Relaxed structures: ZnO/Mg0.125Cd0.25Zn0.625O on ZnO(10−10)

Each layer is strained to the substrate's lattice, and an alloy is one quasirandom cell.

Bulk Mg0.125Cd0.25Zn0.625O, strained in its (10-10) plane (4 Cd, 2 Mg, 16 O and 10 Zn atoms), relaxed in r2SCAN+rVV10:
32
Lattice="10.428 0 0 0 6.456 0 0 -3.228 5.9506" pbc="T T T"
O 6.088 1.592 0.935
O 0.915 4.853 0.933
Cd 9.156 4.862 0.879
Cd 3.919 1.559 0.963
Zn 9.018 1.609 1.017
Zn 3.841 4.872 0.995
O 5.838 4.877 0.96
O 0.595 1.615 1.172
O 8.338 3.175 1.904
Zn 6.505 -0.016 2.021
Zn 1.343 3.235 2.005
Zn 6.399 3.256 1.98
O 3.205 -0.102 2.134
Mg 1.258 -0.003 2.051
O 8.469 0.062 2.099
O 3.31 3.316 2.079
Mg 3.93 -0.008 3.94
O 5.88 -0.016 3.907
O 0.603 0.13 3.893
O 0.822 3.106 3.876
Zn 3.915 3.216 3.942
Cd 9.069 3.209 3.891
O 5.914 3.254 3.921
Zn 9.057 0.014 3.957
O 3.384 -1.612 4.845
O 8.276 1.498 4.905
Zn 6.519 -1.587 4.951
Zn 1.401 1.587 4.956
O 3.392 1.59 4.99
Zn 6.341 1.607 4.974
Cd 1.206 -1.587 5.062
O 8.513 -1.516 5.074

A superlattice of the two layers (8 Cd, 4 Mg, 64 O and 52 Zn atoms), relaxed in r2SCAN:
128
Lattice="10.428 0 0 0 6.456 0 0 0 23.085" pbc="T T T"
O 0.692 4.84 0.846
O 5.833 4.841 0.849
Zn 3.951 1.607 0.925
O 5.921 1.617 0.876
Zn 3.857 4.841 0.854
Zn 9.128 4.818 0.937
Zn 9.03 1.637 0.966
O 0.571 1.615 1.103
O 3.26 3.225 1.825
Zn 6.494 3.255 1.825
Zn 6.499 6.432 1.812
O 3.257 6.451 1.824
Zn 1.284 3.256 1.894
O 8.46 3.254 1.913
Zn 1.28 6.427 1.886
O 8.471 6.43 1.856
Zn 3.897 0.004 3.695
O 5.871 0 3.689
Zn 3.893 3.231 3.697
O 5.865 3.236 3.7
Zn 9.105 6.445 3.714
O 0.662 3.246 3.758
Zn 9.112 3.236 3.751
O 0.656 6.442 3.751
O 3.267 1.616 4.64
Zn 6.495 1.618 4.638
O 8.471 1.606 4.635
O 3.268 4.847 4.632
Zn 1.29 1.612 4.664
Zn 1.295 4.848 4.7
Zn 6.497 4.848 4.651
O 8.469 4.848 4.669
O 0.666 1.619 6.54
Zn 3.891 1.623 6.513
O 5.866 1.622 6.513
Zn 9.116 1.618 6.483
Zn 3.905 4.846 6.489
O 5.878 4.844 6.529
Zn 9.101 4.84 6.526
O 0.65 4.844 6.554
O 8.467 0.019 7.409
O 3.263 3.249 7.439
O 8.47 3.209 7.427
O 3.264 6.447 7.428
Zn 1.29 0.003 7.478
Zn 6.494 0.012 7.467
Zn 1.288 3.233 7.485
Zn 6.496 3.227 7.479
O 5.862 0.026 9.341
Zn 9.107 0.006 9.252
Zn 9.096 3.208 9.286
Zn 3.896 3.252 9.301
O 0.653 6.421 9.348
Zn 3.893 6.439 9.287
O 5.868 3.208 9.359
O 0.645 3.258 9.355
O 3.169 1.616 10.084
O 8.366 4.847 10.051
Zn 1.209 1.612 10.275
Zn 6.555 1.61 10.302
O 8.539 1.591 10.273
Zn 1.35 4.838 10.299
O 3.335 4.85 10.339
Zn 6.414 4.853 10.315
Cd 3.875 1.571 12.114
Cd 9.124 4.885 12.061
O 0.698 1.596 12.181
O 6.04 1.586 12.197
Zn 9.119 1.586 12.162
O 0.869 4.853 12.21
O 5.886 4.875 12.229
Zn 3.883 4.874 12.259
O 8.371 3.137 13.035
Mg 1.278 0.02 13.219
Zn 1.35 3.202 13.154
Zn 6.425 3.232 13.209
Zn 6.52 0.004 13.265
O 8.489 0.096 13.292
O 3.318 3.307 13.292
O 3.219 6.373 13.345
O 0.811 3.078 15.024
O 0.613 0.143 15.051
Zn 3.928 3.207 15.149
O 5.934 3.246 15.136
Cd 9.06 3.202 15.053
Mg 3.935 6.448 15.145
O 5.883 6.437 15.133
Zn 9.073 0.024 15.155
O 3.392 4.84 16.049
O 8.298 1.505 16.118
Zn 1.401 1.586 16.138
O 3.393 1.585 16.19
Zn 6.359 1.599 16.182
Cd 1.208 4.854 16.192
Zn 6.537 4.865 16.151
O 8.536 4.935 16.26
O 0.905 1.632 18.055
Zn 3.849 1.643 18.138
O 5.849 1.643 18.107
Cd 9.146 1.644 18.066
Cd 3.907 4.796 18.129
O 6.08 4.821 18.069
Zn 9.051 4.848 18.161
O 0.628 4.839 18.272
Zn 1.343 0.012 19.118
Zn 6.421 0.019 19.105
Zn 6.516 3.214 19.138
O 8.366 6.391 19.092
O 3.31 0.106 19.241
Mg 1.262 3.223 19.169
O 3.204 3.11 19.283
O 8.477 3.325 19.268
O 5.882 3.233 21.009
O 0.6 3.319 20.998
O 0.807 6.365 20.983
O 5.928 6.451 21.035
Mg 3.937 3.209 21.079
Zn 9.062 3.256 21.135
Zn 3.925 6.448 21.104
Cd 9.06 6.428 21.108
Zn 6.451 1.638 22.047
Zn 1.332 4.815 22.046
O 3.316 4.808 22.038
O 3.502 1.62 22.106
Zn 6.445 4.819 22.05
Cd 1.317 1.639 22.167
O 8.427 1.734 22.194
O 8.389 4.716 22.233
